Relaxed structures from a DFT study of an N vacancy near the interface of pseudomorphic Al0.25Ga0.75N on GaN(0001)

They can include metastable forms and reference structures, such as a clean host or a free molecule. Learned potentials proposed many of the starting structures, and made any amorphous part.

A periodic cell (Al20Ga140N159, charge -1), relaxed in r2SCAN:
319
Lattice="12.7344 0 0 0 11.0283 0 0 0 25.7721" pbc="T T T"
N 0.015 1.829 0.714
N 3.203 1.833 0.676
N 6.381 1.824 0.717
N 9.562 1.81 0.666
N 1.613 4.584 0.717
N 4.798 4.596 0.721
N 7.976 4.553 0.679
N 11.163 4.578 0.703
N 0.031 7.343 0.662
N 3.219 7.342 0.725
N 6.399 7.333 0.654
N 9.593 7.352 0.678
N 1.611 10.101 0.716
N 4.799 10.088 0.728
N 7.965 10.086 0.721
N 11.157 10.096 0.711
Ga 1.615 0.916 1.349
Ga 11.152 0.907 1.345
Ga 9.57 3.646 1.331
Ga 1.616 6.428 1.347
Ga 8.003 6.405 1.277
Ga 11.175 6.423 1.329
Ga 0.016 9.174 1.344
Ga 4.787 0.905 1.353
Ga 7.972 0.897 1.357
Ga 0.02 3.667 1.354
Ga 3.211 3.669 1.359
Ga 6.382 3.664 1.355
Ga 4.828 6.437 1.381
Ga 6.385 9.14 1.383
Ga 3.2 9.18 1.365
Ga 9.562 9.178 1.352
N 8.086 6.354 3.174
N 1.61 0.923 3.301
N 4.784 0.904 3.301
N 7.959 0.883 3.313
N 11.155 0.901 3.296
N 9.587 3.625 3.279
N 0.026 3.667 3.301
N 3.219 3.685 3.314
N 6.377 3.666 3.301
N 1.627 6.431 3.295
N 11.197 6.415 3.277
N 4.851 6.458 3.339
N 6.374 9.109 3.343
N 0.01 9.181 3.297
N 3.188 9.188 3.306
N 9.552 9.18 3.298
Ga 0.008 1.83 3.937
Ga 3.203 1.845 3.95
Ga 6.372 1.829 3.944
Ga 9.555 1.801 3.944
Ga 1.615 4.596 3.941
Ga 7.998 4.557 3.9
Ga 11.159 4.579 3.925
Ga 0.032 7.343 3.94
Ga 9.597 7.329 3.898
Ga 1.598 10.11 3.941
Ga 11.143 10.092 3.937
Ga 4.81 4.631 3.978
Ga 3.224 7.352 3.951
Ga 4.791 10.085 3.954
Ga 7.935 10.061 3.976
Ga 6.561 7.234 4.068
N 9.521 1.794 5.895
N 12.716 1.843 5.891
N 3.176 1.902 5.902
N 6.348 1.858 5.896
N 7.983 4.548 5.852
N 1.586 4.611 5.894
N 11.14 4.58 5.879
N 4.808 4.744 5.932
N 9.584 7.35 5.851
N 3.111 7.391 5.888
N 12.718 7.356 5.891
N 7.836 10.016 5.93
N 1.548 10.143 5.893
N 11.103 10.103 5.89
N 4.699 10.173 5.891
Ga 7.865 6.476 6.25
Ga 7.905 0.866 6.526
Ga 11.125 0.908 6.525
Ga 1.586 0.952 6.526
Ga 4.755 0.952 6.532
Ga -0.001 3.68 6.523
Ga 6.361 3.718 6.516
Ga 9.544 3.652 6.514
Ga 3.214 3.759 6.531
Ga 1.572 6.446 6.531
Ga 11.128 6.423 6.515
Ga 3.136 9.221 6.527
Ga 9.493 9.172 6.513
Ga 12.702 9.195 6.521
Ga 4.824 6.723 6.603
Ga 6.136 9.021 6.606
N 7.893 6.467 8.346
N 1.573 0.935 8.484
N 4.752 0.941 8.492
N 7.939 0.929 8.482
N 11.124 0.927 8.483
N 3.165 3.695 8.487
N 6.346 3.688 8.479
N 9.533 3.687 8.471
N 12.719 3.686 8.483
N 1.561 6.447 8.491
N 11.113 6.438 8.472
N 3.152 9.209 8.495
N 9.524 9.201 8.476
N 12.709 9.2 8.48
N 4.728 6.441 8.563
N 6.336 9.23 8.566
Ga 12.714 1.847 9.114
Ga 3.163 1.86 9.113
Ga 6.351 1.853 9.112
Ga 9.527 1.851 9.103
Ga 1.576 4.611 9.118
Ga 4.756 4.609 9.121
Ga 7.934 4.641 9.054
Ga 11.121 4.604 9.106
Ga 9.491 7.349 9.054
Ga 3.147 7.37 9.14
Ga 6.339 7.37 9.113
Ga 12.7 7.362 9.11
Ga 1.563 10.125 9.117
Ga 4.742 10.136 9.141
Ga 7.935 10.124 9.12
Ga 11.115 10.113 9.109
N 7.946 4.617 11.038
N 9.522 7.353 11.038
N 6.353 1.846 11.075
N 9.534 1.849 11.063
N 12.716 1.845 11.075
N 3.164 1.851 11.073
N 1.577 4.607 11.079
N 4.757 4.6 11.087
N 11.125 4.605 11.067
N 3.155 7.366 11.098
N 6.354 7.36 11.08
N 12.711 7.362 11.068
N 1.566 10.123 11.079
N 4.75 10.128 11.099
N 7.946 10.124 11.085
N 11.125 10.118 11.071
Ga 1.575 0.931 11.71
Ga 4.757 0.938 11.714
Ga 7.946 0.93 11.708
Ga 11.121 0.928 11.703
Ga 3.168 3.685 11.714
Ga 6.359 3.691 11.686
Ga 9.528 3.689 11.69
Ga 12.716 3.686 11.696
Ga 1.565 6.444 11.714
Ga 4.759 6.443 11.703
Ga 7.94 6.442 11.703
Ga 11.115 6.445 11.691
Ga 3.159 9.205 11.711
Ga 6.35 9.2 11.702
Ga 9.532 9.19 11.685
Ga 12.713 9.198 11.707
N 6.36 3.684 13.643
N 12.721 3.682 13.647
N 9.54 9.191 13.641
N 1.611 0.944 13.674
N 4.733 0.948 13.678
N 7.979 0.944 13.673
N 11.099 0.942 13.668
N 3.171 3.647 13.677
N 9.537 3.647 13.66
N 1.545 6.456 13.677
N 4.793 6.458 13.673
N 7.918 6.456 13.669
N 11.158 6.458 13.661
N 3.168 9.199 13.66
N 6.355 9.162 13.672
N 12.721 9.16 13.672
Al 3.172 1.845 14.276
Ga 6.358 1.847 14.283
Al 9.54 1.846 14.267
Ga 12.722 1.844 14.283
Ga 1.579 4.6 14.286
Ga 4.767 4.601 14.28
Ga 7.949 4.601 14.282
Ga 11.129 4.602 14.277
Ga 3.171 7.357 14.285
Al 6.356 7.358 14.267
Ga 9.539 7.356 14.282
Al 12.719 7.357 14.27
Ga 1.577 10.116 14.289
Ga 4.765 10.117 14.284
Ga 7.949 10.113 14.278
Ga 11.128 10.113 14.28
N 3.177 1.84 16.171
N 9.546 1.842 16.164
N 6.362 1.877 16.243
N 12.729 1.876 16.242
N 1.555 4.579 16.245
N 4.802 4.579 16.242
N 7.923 4.579 16.242
N 11.168 4.58 16.238
N 3.178 7.39 16.245
N 6.362 7.354 16.165
N 9.546 7.39 16.242
N 12.727 7.354 16.167
N 1.615 10.094 16.247
N 4.739 10.094 16.244
N 7.986 10.093 16.24
N 11.105 10.094 16.241
Ga 1.592 0.925 16.848
Ga 4.765 0.925 16.846
Ga 7.961 0.924 16.842
Ga 11.131 0.924 16.843
Ga 3.179 3.671 16.846
Al 6.363 3.678 16.841
Ga 9.546 3.671 16.844
Al 12.729 3.678 16.84
Ga 1.58 6.439 16.845
Ga 4.777 6.438 16.844
Ga 7.948 6.438 16.843
Ga 11.143 6.438 16.844
Al 3.179 9.192 16.842
Ga 6.363 9.185 16.843
Al 9.546 9.192 16.839
Ga 12.728 9.185 16.846
N 0.001 3.674 18.733
N 6.368 3.674 18.733
N 3.184 9.189 18.734
N 9.552 9.189 18.732
N 1.626 0.937 18.806
N 4.743 0.936 18.804
N 7.993 0.936 18.8
N 11.111 0.936 18.801
N 3.184 3.636 18.804
N 9.552 3.635 18.801
N 7.927 6.45 18.802
N 1.56 6.45 18.803
N 4.81 6.451 18.802
N 11.178 6.45 18.802
N 0.001 9.15 18.803
N 6.367 9.15 18.801
Ga 0.002 1.843 19.41
Al 3.186 1.836 19.41
Ga 6.369 1.841 19.409
Al 9.552 1.834 19.405
Ga 1.588 4.59 19.409
Ga 4.782 4.59 19.408
Ga 7.955 4.589 19.407
Ga 11.151 4.589 19.407
Al 0.003 7.35 19.407
Ga 3.186 7.357 19.409
Al 6.369 7.35 19.406
Ga 9.553 7.357 19.407
Ga 1.6 10.104 19.411
Ga 4.771 10.104 19.41
Ga 7.965 10.104 19.406
Ga 11.139 10.104 19.407
N 3.192 1.833 21.299
N 9.557 1.829 21.293
N 0.012 7.347 21.294
N 6.375 7.346 21.293
N 0.008 1.87 21.366
N 6.373 1.868 21.365
N 1.568 4.571 21.366
N 4.815 4.571 21.363
N 7.933 4.568 21.363
N 11.185 4.569 21.362
N 3.192 7.386 21.366
N 9.56 7.385 21.363
N 1.634 10.085 21.369
N 4.749 10.084 21.367
N 7.998 10.085 21.361
N 11.118 10.085 21.363
Ga 1.607 0.917 21.977
Ga 4.776 0.915 21.979
Ga 7.972 0.915 21.974
Ga 11.144 0.916 21.973
Al 0.01 3.67 21.974
Ga 3.193 3.663 21.977
Al 6.372 3.667 21.971
Ga 9.561 3.659 21.967
Ga 1.597 6.431 21.976
Ga 4.79 6.431 21.973
Ga 7.961 6.43 21.968
Ga 11.161 6.43 21.967
Ga 0.009 9.177 21.974
Al 3.193 9.184 21.979
Ga 6.374 9.177 21.973
Al 9.558 9.187 21.969
N 1.641 0.932 23.931
N 4.752 0.926 23.934
N 8.003 0.926 23.928
N 11.122 0.929 23.926
N 3.2 3.628 23.931
N 9.569 3.618 23.917
N 0.018 3.667 23.864
N 6.373 3.662 23.859
N 1.578 6.445 23.93
N 4.826 6.444 23.924
N 7.942 6.441 23.92
N 11.2 6.442 23.917
N 0.014 9.142 23.927
N 6.379 9.139 23.924
N 3.199 9.18 23.871
N 9.561 9.188 23.857
Ga 0.013 1.833 24.538
Ga 6.379 1.831 24.541
Al 9.562 1.822 24.543
Ga 1.605 4.584 24.541
Ga 4.795 4.589 24.544
Ga 7.969 4.571 24.515
Ga 11.161 4.581 24.528
Al 0.02 7.343 24.541
Ga 3.206 7.346 24.548
Al 6.384 7.341 24.539
Ga 9.575 7.352 24.514
Ga 1.611 10.098 24.54
Ga 4.789 10.093 24.55
Ga 7.97 10.094 24.543
Ga 11.151 10.097 24.536
Al 3.199 1.831 24.552

A periodic cell (Al20Ga140N159, net moment 1 μB), relaxed in r2SCAN:
319
Lattice="12.7344 0 0 0 11.0283 0 0 0 25.7721" pbc="T T T"
N -0.001 1.85 0.714
N 3.18 1.854 0.665
N 6.366 1.853 0.707
N 9.553 1.854 0.665
N 1.589 4.607 0.718
N 4.778 4.615 0.722
N 7.955 4.614 0.722
N 11.144 4.607 0.718
N 0 7.36 0.675
N 3.189 7.361 0.722
N 6.367 7.371 0.662
N 9.545 7.361 0.721
N 1.592 10.117 0.713
N 4.762 10.127 0.697
N 7.971 10.127 0.697
N 11.141 10.117 0.713
Ga 1.596 0.932 1.338
Ga 4.767 0.938 1.329
Ga 7.965 0.938 1.329
Ga 11.136 0.932 1.338
Ga 3.183 3.685 1.34
Ga 9.549 3.685 1.34
Ga 1.59 6.447 1.349
Ga 11.143 6.447 1.348
Ga -0.001 9.193 1.341
Ga 3.182 9.199 1.348
Ga 6.366 9.215 1.299
Ga 9.551 9.199 1.348
Ga -0.001 3.686 1.353
Ga 6.366 3.688 1.35
Ga 4.794 6.458 1.356
Ga 7.94 6.457 1.354
N 6.366 9.267 3.234
N 1.593 0.927 3.295
N 4.766 0.944 3.284
N 7.966 0.945 3.283
N 11.139 0.927 3.295
N -0.001 3.684 3.305
N 3.186 3.692 3.295
N 6.366 3.685 3.299
N 9.546 3.692 3.295
N 1.599 6.446 3.308
N 11.134 6.446 3.308
N 4.812 6.466 3.329
N 7.924 6.464 3.326
N -0.001 9.193 3.296
N 3.182 9.193 3.3
N 9.55 9.194 3.299
Ga -0.001 1.841 3.933
Ga 6.366 1.846 3.925
Ga 3.181 1.853 3.934
Ga 9.552 1.853 3.934
Ga 1.593 4.603 3.936
Ga 4.782 4.609 3.935
Ga 7.95 4.609 3.934
Ga 11.139 4.604 3.936
Ga 0 7.357 3.942
Ga 1.591 10.113 3.932
Ga 4.766 10.136 3.909
Ga 7.967 10.137 3.91
Ga 11.142 10.113 3.931
Ga 3.202 7.357 3.953
Ga 9.532 7.357 3.952
Ga 6.37 7.473 3.987
N 3.18 1.826 5.888
N 6.366 1.82 5.88
N 9.552 1.83 5.888
N 12.733 1.828 5.888
N 1.592 4.588 5.891
N 4.774 4.558 5.884
N 7.955 4.562 5.883
N 11.139 4.59 5.89
N 3.26 7.321 5.91
N 9.471 7.321 5.909
N 12.733 7.337 5.897
N 1.595 10.089 5.887
N 4.765 10.108 5.865
N 7.969 10.112 5.865
N 11.137 10.09 5.887
Ga 6.369 9.13 6.391
Ga 1.591 0.903 6.522
Ga 4.776 0.909 6.521
Ga 7.957 0.911 6.521
Ga 11.14 0.904 6.522
Ga 6.365 3.649 6.526
Ga 3.177 3.663 6.528
Ga 9.553 3.666 6.528
Ga 12.732 3.67 6.526
Ga 1.618 6.423 6.529
Ga 11.114 6.424 6.528
Ga 3.194 9.169 6.521
Ga 9.538 9.171 6.521
Ga 12.733 9.178 6.526
Ga 4.899 6.38 6.568
Ga 7.83 6.384 6.563
N 6.366 9.143 8.396
N 1.589 0.905 8.477
N 4.776 0.899 8.473
N 7.955 0.9 8.473
N 11.141 0.906 8.476
N 3.182 3.659 8.482
N 6.365 3.656 8.484
N 9.548 3.66 8.482
N 12.732 3.665 8.482
N 1.591 6.42 8.48
N 4.766 6.411 8.52
N 7.962 6.413 8.515
N 11.139 6.421 8.48
N 3.18 9.175 8.477
N 9.551 9.175 8.476
N 12.733 9.178 8.48
Ga 3.183 1.819 9.113
Ga 6.366 1.817 9.116
Ga 9.548 1.82 9.113
Ga 12.733 1.824 9.115
Ga 1.592 4.583 9.119
Ga 4.772 4.57 9.131
Ga 7.957 4.571 9.129
Ga 11.138 4.583 9.118
Ga 3.177 7.339 9.121
Ga 6.364 7.334 9.123
Ga 9.552 7.339 9.119
Ga 12.732 7.339 9.111
Ga 1.59 10.097 9.114
Ga 4.786 10.081 9.085
Ga 7.945 10.082 9.085
Ga 11.141 10.098 9.114
N 4.783 10.094 11.05
N 7.949 10.094 11.05
N 3.183 1.824 11.066
N 6.366 1.822 11.071
N 9.549 1.825 11.065
N 12.733 1.825 11.071
N 1.593 4.585 11.074
N 4.772 4.58 11.082
N 7.959 4.581 11.081
N 11.138 4.585 11.074
N 3.18 7.34 11.077
N 6.365 7.344 11.073
N 9.551 7.339 11.075
N 12.733 7.341 11.065
N 1.589 10.1 11.07
N 11.143 10.1 11.07
Ga 1.591 0.909 11.71
Ga 4.773 0.902 11.703
Ga 7.958 0.903 11.703
Ga 11.14 0.909 11.71
Ga 3.181 3.66 11.714
Ga 6.366 3.66 11.707
Ga 9.55 3.661 11.714
Ga 12.733 3.666 11.7
Ga 1.588 6.424 11.713
Ga 4.774 6.423 11.711
Ga 7.957 6.423 11.711
Ga 11.143 6.424 11.713
Ga 3.186 9.181 11.694
Ga 6.366 9.178 11.711
Ga 9.545 9.181 11.693
Ga 12.733 9.177 11.709
N 12.733 3.669 13.647
N 3.184 9.185 13.643
N 9.547 9.184 13.643
N 1.621 0.93 13.67
N 4.743 0.927 13.665
N 7.989 0.927 13.665
N 11.11 0.93 13.67
N 3.181 3.632 13.673
N 9.55 3.632 13.672
N 6.366 3.667 13.652
N 1.559 6.444 13.672
N 4.805 6.443 13.671
N 7.926 6.443 13.671
N 11.172 6.444 13.672
N 6.366 9.148 13.67
N 12.733 9.147 13.669
Al 3.183 1.83 14.273
Ga 6.366 1.828 14.285
Al 9.549 1.83 14.273
Ga 12.733 1.831 14.287
Ga 1.59 4.588 14.288
Ga 4.774 4.588 14.288
Ga 7.958 4.588 14.288
Ga 11.142 4.588 14.288
Ga 3.182 7.347 14.286
Al 6.366 7.345 14.274
Ga 9.549 7.347 14.286
Al 12.733 7.346 14.275
Ga 1.591 10.102 14.285
Ga 4.774 10.102 14.287
Ga 7.958 10.102 14.287
Ga 11.14 10.102 14.285
N 3.183 1.834 16.168
N 9.549 1.834 16.167
N -0.001 1.871 16.244
N 6.366 1.87 16.242
N 1.559 4.574 16.244
N 4.805 4.574 16.244
N 7.927 4.574 16.244
N 11.172 4.574 16.244
N -0.001 7.349 16.169
N 6.366 7.349 16.168
N 3.182 7.385 16.243
N 9.55 7.385 16.243
N 1.622 10.088 16.242
N 4.743 10.088 16.244
N 7.989 10.088 16.243
N 11.11 10.088 16.242
Ga 1.597 0.919 16.847
Ga 4.768 0.919 16.848
Ga 7.964 0.92 16.848
Ga 11.135 0.919 16.847
Ga 3.182 3.666 16.848
Al 6.366 3.673 16.843
Ga 9.55 3.666 16.848
Al 12.733 3.674 16.845
Ga 1.584 6.434 16.848
Ga 4.78 6.434 16.848
Ga 7.952 6.434 16.848
Ga 11.147 6.434 16.848
Al 3.182 9.188 16.844
Ga 6.366 9.18 16.848
Al 9.55 9.188 16.844
Ga 12.733 9.181 16.847
N 6.366 3.677 18.735
N 12.733 3.677 18.737
N 3.182 9.191 18.735
N 9.55 9.191 18.735
N 1.624 0.939 18.805
N 4.741 0.939 18.805
N 7.991 0.94 18.805
N 11.108 0.939 18.804
N 3.182 3.639 18.805
N 9.55 3.639 18.805
N 1.557 6.453 18.805
N 4.807 6.453 18.805
N 7.925 6.453 18.805
N 11.175 6.453 18.805
N -0.001 9.153 18.805
N 6.366 9.153 18.805
Ga -0.001 1.846 19.41
Al 3.182 1.84 19.409
Ga 6.366 1.847 19.409
Al 9.55 1.84 19.409
Ga 1.585 4.593 19.411
Ga 4.78 4.593 19.41
Ga 7.952 4.593 19.41
Ga 11.147 4.594 19.411
Al -0.001 7.354 19.41
Ga 3.182 7.36 19.41
Al 6.366 7.354 19.408
Ga 9.55 7.36 19.41
Ga 1.596 10.107 19.41
Ga 4.768 10.107 19.409
Ga 7.964 10.107 19.409
Ga 11.136 10.107 19.41
N 3.181 1.845 21.298
N 9.551 1.845 21.297
N -0.001 7.357 21.299
N 6.366 7.357 21.298
N -0.001 1.882 21.368
N 6.366 1.883 21.367
N 1.558 4.582 21.37
N 4.807 4.582 21.368
N 7.925 4.581 21.368
N 11.175 4.582 21.37
N 3.182 7.394 21.367
N 9.55 7.394 21.367
N 1.623 10.095 21.368
N 4.74 10.095 21.367
N 7.992 10.096 21.367
N 11.11 10.095 21.367
Ga 1.597 0.928 21.972
Ga 4.767 0.93 21.969
Ga 7.965 0.93 21.969
Ga 11.135 0.928 21.972
Al -0.001 3.682 21.975
Ga 3.183 3.675 21.974
Al 6.366 3.684 21.975
Ga 9.55 3.675 21.974
Ga 1.584 6.442 21.975
Ga 4.78 6.442 21.972
Ga 7.952 6.442 21.972
Ga 11.148 6.442 21.975
Ga -0.001 9.187 21.974
Al 3.181 9.194 21.972
Ga 6.366 9.188 21.97
Al 9.551 9.194 21.972
N 1.626 0.947 23.929
N 11.107 0.947 23.929
N 4.738 0.952 23.924
N 7.994 0.952 23.924
N 3.183 3.648 23.932
N 9.549 3.648 23.932
N -0.001 3.685 23.869
N 6.366 3.689 23.869
N 1.557 6.462 23.933
N 4.809 6.463 23.929
N 7.923 6.463 23.928
N 11.176 6.462 23.933
N -0.001 9.157 23.931
N 3.179 9.195 23.864
N 6.366 9.161 23.926
N 9.553 9.196 23.864
Al 3.182 1.849 24.54
Al 9.551 1.849 24.539
Ga -0.001 1.851 24.533
Ga 6.366 1.853 24.527
Ga 1.587 4.603 24.537
Ga 4.778 4.606 24.538
Ga 7.954 4.606 24.538
Ga 11.146 4.603 24.536
Al -0.001 7.36 24.547
Ga 3.185 7.364 24.538
Al 6.366 7.362 24.537
Ga 9.548 7.364 24.537
Ga 1.594 10.115 24.532
Ga 4.766 10.119 24.521
Ga 7.967 10.12 24.521
Ga 11.139 10.115 24.532

A periodic cell (Al20Ga140N159, charge +1), relaxed in r2SCAN:
319
Lattice="12.7344 0 0 0 11.0283 0 0 0 25.7721" pbc="T T T"
N -0.001 1.84 0.712
N 3.184 1.838 0.669
N 6.367 1.839 0.714
N 9.55 1.838 0.669
N 1.59 4.594 0.714
N 4.777 4.595 0.719
N 7.957 4.595 0.718
N 11.144 4.594 0.714
N 0 7.352 0.669
N 3.184 7.353 0.718
N 6.367 7.352 0.675
N 9.55 7.354 0.718
N 1.593 10.109 0.713
N 4.774 10.107 0.718
N 7.959 10.107 0.718
N 11.141 10.109 0.713
Ga 1.595 0.922 1.332
Ga 4.769 0.923 1.332
Ga 7.964 0.923 1.332
Ga 11.138 0.923 1.332
Ga -0.001 3.675 1.344
Ga 3.181 3.669 1.332
Ga 6.367 3.674 1.343
Ga 9.553 3.669 1.332
Ga 1.584 6.435 1.332
Ga 4.778 6.435 1.324
Ga 7.955 6.435 1.324
Ga 11.149 6.435 1.332
Ga -0.001 9.185 1.332
Ga 3.18 9.192 1.343
Ga 6.367 9.186 1.324
Ga 9.553 9.192 1.343
N 1.593 0.921 3.292
N 4.774 0.917 3.294
N 7.959 0.917 3.294
N 11.139 0.922 3.292
N -0.001 3.677 3.3
N 3.185 3.675 3.295
N 6.366 3.674 3.3
N 9.548 3.675 3.294
N 1.591 6.434 3.295
N 4.78 6.436 3.311
N 7.953 6.436 3.31
N 11.142 6.434 3.294
N -0.001 9.188 3.292
N 3.181 9.191 3.3
N 6.366 9.183 3.31
N 9.551 9.191 3.3
Ga -0.001 1.838 3.927
Ga 3.182 1.837 3.929
Ga 6.367 1.833 3.925
Ga 9.551 1.837 3.929
Ga 1.591 4.594 3.926
Ga 4.775 4.585 3.924
Ga 7.958 4.586 3.924
Ga 11.142 4.595 3.926
Ga -0.001 7.354 3.929
Ga 3.174 7.357 3.924
Ga 6.367 7.352 3.881
Ga 9.559 7.357 3.924
Ga 1.587 10.113 3.926
Ga 4.766 10.112 3.924
Ga 7.967 10.112 3.924
Ga 11.146 10.113 3.926
N -0.001 1.839 5.883
N 3.191 1.836 5.886
N 6.366 1.835 5.883
N 9.542 1.838 5.886
N 1.595 4.595 5.884
N 4.788 4.609 5.882
N 7.945 4.61 5.882
N 11.138 4.596 5.883
N -0.001 7.353 5.886
N 3.2 7.356 5.882
N 9.532 7.355 5.882
N 1.593 10.11 5.883
N 4.782 10.089 5.882
N 7.95 10.09 5.882
N 11.139 10.11 5.883
Ga 1.59 0.921 6.524
Ga 4.779 0.918 6.527
Ga 7.954 0.919 6.527
Ga 11.143 0.921 6.524
Ga -0.001 3.675 6.524
Ga 3.18 3.676 6.526
Ga 6.366 3.669 6.529
Ga 9.553 3.677 6.526
Ga 1.589 6.428 6.526
Ga 4.766 6.428 6.528
Ga 7.965 6.43 6.527
Ga 11.143 6.428 6.526
Ga -0.001 9.194 6.525
Ga 3.175 9.194 6.528
Ga 6.366 9.193 6.527
Ga 9.556 9.194 6.528
N 1.591 0.92 8.475
N 4.776 0.914 8.474
N 7.956 0.914 8.474
N 11.141 0.92 8.475
N -0.001 3.678 8.477
N 3.186 3.678 8.474
N 6.366 3.672 8.477
N 9.546 3.678 8.474
N 1.594 6.433 8.474
N 4.785 6.438 8.464
N 7.948 6.438 8.463
N 11.139 6.433 8.474
N -0.001 9.191 8.475
N 3.181 9.19 8.477
N 6.366 9.177 8.463
N 9.551 9.19 8.477
Ga -0.001 1.838 9.119
Ga 3.182 1.837 9.117
Ga 6.366 1.832 9.122
Ga 9.55 1.837 9.117
Ga 1.591 4.595 9.12
Ga 4.776 4.589 9.119
Ga 7.957 4.589 9.119
Ga 11.141 4.595 9.12
Ga -0.001 7.354 9.116
Ga 3.178 7.355 9.118
Ga 6.366 7.351 9.133
Ga 9.554 7.355 9.118
Ga 1.587 10.113 9.12
Ga 4.769 10.109 9.119
Ga 7.963 10.109 9.119
Ga 11.146 10.113 9.12
N -0.001 1.835 11.069
N 3.184 1.838 11.063
N 6.366 1.835 11.07
N 9.549 1.838 11.063
N 1.594 4.596 11.069
N 4.773 4.599 11.066
N 7.96 4.599 11.066
N 11.139 4.596 11.069
N 3.185 7.348 11.066
N 9.547 7.348 11.066
N -0.001 7.352 11.063
N 6.366 7.351 11.068
N 1.589 10.11 11.07
N 4.779 10.108 11.066
N 7.953 10.108 11.066
N 11.143 10.11 11.07
Ga 1.592 0.92 11.715
Ga 4.773 0.919 11.715
Ga 7.96 0.919 11.715
Ga 11.14 0.92 11.715
Ga -0.001 3.675 11.703
Ga 3.182 3.674 11.714
Ga 6.366 3.676 11.704
Ga 9.55 3.674 11.714
Ga 1.589 6.433 11.714
Ga 4.774 6.433 11.719
Ga 7.958 6.433 11.719
Ga 11.143 6.433 11.714
Ga -0.001 9.188 11.715
Ga 3.182 9.19 11.703
Ga 6.366 9.189 11.719
Ga 9.55 9.19 11.703
N 6.366 3.676 13.645
N 12.733 3.676 13.646
N 3.183 9.189 13.645
N 9.549 9.189 13.645
N 1.622 0.937 13.67
N 4.744 0.935 13.669
N 7.989 0.936 13.669
N 11.11 0.937 13.67
N 3.183 3.64 13.669
N 9.549 3.64 13.669
N 1.56 6.451 13.668
N 4.806 6.451 13.671
N 7.927 6.45 13.671
N 11.172 6.451 13.668
N -0.001 9.154 13.67
N 6.366 9.154 13.671
Ga -0.001 1.838 14.291
Al 3.183 1.838 14.278
Ga 6.366 1.838 14.291
Al 9.55 1.838 14.278
Ga 1.591 4.594 14.291
Ga 4.775 4.594 14.292
Ga 7.958 4.594 14.292
Ga 11.142 4.595 14.29
Al -0.001 7.352 14.277
Ga 3.182 7.352 14.292
Al 6.366 7.352 14.28
Ga 9.55 7.352 14.292
Ga 1.591 10.109 14.291
Ga 4.774 10.108 14.293
Ga 7.959 10.109 14.293
Ga 11.141 10.109 14.291
N 3.183 1.838 16.169
N 9.55 1.838 16.169
N -0.001 1.873 16.244
N 6.366 1.873 16.244
N 1.56 4.577 16.244
N 4.806 4.577 16.245
N 7.927 4.577 16.245
N 11.172 4.577 16.244
N -0.001 7.352 16.169
N 3.183 7.388 16.245
N 6.367 7.352 16.171
N 9.55 7.388 16.245
N 1.622 10.091 16.244
N 4.744 10.091 16.245
N 7.989 10.091 16.245
N 11.11 10.091 16.244
Al -0.001 3.676 16.846
Al 6.366 3.676 16.848
Al 3.182 9.19 16.848
Al 9.55 9.19 16.848
Ga 1.597 0.922 16.851
Ga 4.768 0.922 16.852
Ga 7.964 0.923 16.852
Ga 11.135 0.922 16.851
Ga 3.183 3.668 16.851
Ga 9.55 3.668 16.851
Ga 1.585 6.436 16.851
Ga 4.781 6.436 16.852
Ga 7.952 6.436 16.852
Ga 11.148 6.436 16.851
Ga -0.001 9.183 16.851
Ga 6.366 9.183 16.852
N -0.001 3.676 18.738
N 6.366 3.676 18.739
N 3.183 9.19 18.739
N 9.55 9.19 18.739
N 1.624 0.938 18.807
N 4.742 0.938 18.808
N 7.991 0.938 18.808
N 11.109 0.938 18.807
N 3.183 3.638 18.808
N 9.55 3.638 18.808
N 1.558 6.452 18.808
N 4.808 6.452 18.808
N 7.925 6.452 18.808
N 11.175 6.452 18.808
N -0.001 9.152 18.807
N 6.366 9.152 18.808
Ga -0.001 1.844 19.411
Al 3.183 1.838 19.41
Ga 6.367 1.844 19.412
Al 9.55 1.838 19.41
Ga 1.585 4.591 19.411
Ga 4.78 4.591 19.412
Ga 7.953 4.591 19.412
Ga 11.148 4.592 19.411
Al -0.001 7.352 19.41
Ga 3.183 7.359 19.412
Al 6.367 7.352 19.412
Ga 9.55 7.359 19.412
Ga 1.597 10.106 19.411
Ga 4.769 10.106 19.412
Ga 7.964 10.106 19.412
Ga 11.136 10.106 19.411
N 3.183 1.838 21.301
N 9.55 1.838 21.301
N 0 7.352 21.301
N 6.367 7.352 21.303
N -0.001 1.876 21.37
N 6.367 1.876 21.372
N 1.558 4.576 21.371
N 4.808 4.576 21.372
N 7.925 4.576 21.372
N 11.175 4.576 21.371
N 3.183 7.39 21.372
N 9.55 7.39 21.372
N 1.624 10.09 21.371
N 4.742 10.09 21.372
N 7.991 10.09 21.372
N 11.109 10.09 21.371
Ga 1.597 0.923 21.971
Ga 4.768 0.923 21.971
Ga 7.965 0.923 21.971
Ga 11.136 0.923 21.971
Al -0.001 3.676 21.972
Ga 3.183 3.669 21.971
Al 6.367 3.676 21.974
Ga 9.55 3.669 21.971
Ga 1.585 6.437 21.971
Ga 4.781 6.437 21.972
Ga 7.952 6.437 21.972
Ga 11.149 6.437 21.971
Ga -0.001 9.183 21.971
Al 3.183 9.19 21.973
Ga 6.367 9.183 21.972
Al 9.55 9.19 21.973
N 1.626 0.939 23.931
N 4.74 0.938 23.933
N 7.993 0.939 23.933
N 11.107 0.939 23.931
N 3.183 3.636 23.932
N 9.55 3.636 23.932
N -0.001 3.676 23.868
N 6.367 3.676 23.871
N 1.557 6.453 23.932
N 4.81 6.453 23.935
N 7.924 6.453 23.935
N 11.177 6.453 23.932
N -0.001 9.15 23.931
N 6.367 9.15 23.934
N 3.183 9.19 23.87
N 9.55 9.19 23.87
Ga -0.001 1.842 24.527
Al 3.183 1.838 24.538
Ga 6.367 1.841 24.528
Al 9.551 1.838 24.538
Ga 1.587 4.593 24.528
Ga 4.778 4.592 24.528
Ga 7.956 4.592 24.528
Ga 11.146 4.593 24.528
Al 0 7.353 24.538
Ga 3.182 7.356 24.528
Al 6.367 7.352 24.537
Ga 9.551 7.356 24.528
Ga 1.594 10.108 24.527
Ga 4.771 10.107 24.528
Ga 7.963 10.107 24.528
Ga 11.139 10.108 24.527
